Relaxed structures from a DFT study of gaseous SnH2(C2H4); name: (ethylene)dihydridotin

They can include metastable forms and fragments. An ion may have rearranged or come apart. Learned potentials proposed many of the starting structures.

The neutral form of SnH2(C2H4) (2 C, 6 H and 1 Sn atoms, singlet), relaxed in ωB97X-D3(BJ):
9
pbc="F F F"
Sn -0.409 1.65 -0.622
H 0.536 2.044 0.808
H -1.853 1.261 0.305
C 0.426 -0.821 -0.741
C 0.135 -0.783 0.573
H 1.427 -0.615 -1.104
H -0.294 -1.179 -1.47
H -0.845 -1.061 0.943
H 0.877 -0.497 1.308

The cation of SnH2(C2H4) (2 C, 6 H and 1 Sn atoms, charge +1, doublet), relaxed in ωB97X-D3(BJ):
9
pbc="F F F"
Sn -0.411 1.526 -0.38
H 0.693 2.272 0.671
H -2.04 1.388 0.075
C 0.414 -0.788 -0.729
C 0.146 -0.859 0.603
H 1.419 -0.574 -1.086
H -0.311 -1.133 -1.463
H -0.82 -1.196 0.966
H 0.91 -0.636 1.343

The anion of SnH2(C2H4) (2 C, 6 H and 1 Sn atoms, charge -1, doublet), relaxed in ωB97X-D3(BJ):
9
pbc="F F F"
Sn -1.505 2.954 0.319
H -0.2 2.32 1.382
H -1.488 1.452 -0.667
C 0.243 -1.421 -0.688
C 0.826 -0.827 0.344
H -0.558 -0.921 -1.224
H 0.541 -2.41 -1.027
H 0.512 0.163 0.667
H 1.63 -1.31 0.894

The neutral form of SnH(C2H4) (2 C, 5 H and 1 Sn atoms, doublet), relaxed in ωB97X-D3(BJ):
8
pbc="F F F"
Sn 0.813 -1.269 1.155
H -0.873 -1.807 1.202
C 0.147 0.06 -0.894
C -0.089 0.886 0.177
H -0.638 -0.566 -1.301
H 1.068 0.133 -1.461
H 0.64 1.629 0.48
H -1.067 0.933 0.641

The cation of SnH(C2H4) (2 C, 5 H and 1 Sn atoms, charge +1, singlet), relaxed in ωB97X-D3(BJ):
8
pbc="F F F"
Sn 0.681 1.795 0.521
H 1.363 0.677 1.684
C -0.598 0.042 -0.804
C -0.045 -0.798 0.105
H -1.603 0.436 -0.67
H -0.14 0.203 -1.777
H -0.56 -1.062 1.024
H 0.903 -1.293 -0.081

The anion of SnH(C2H4) (2 C, 5 H and 1 Sn atoms, charge -1, singlet), relaxed in ωB97X-D3(BJ):
8
pbc="F F F"
Sn -0.274 0.997 1.418
H 0.195 -0.459 2.371
C -0.731 -0.204 -0.414
C 0.701 0.235 -0.446
H -1.401 0.251 -1.14
H -0.921 -1.264 -0.272
H 1.459 -0.535 -0.324
H 0.972 0.978 -1.194
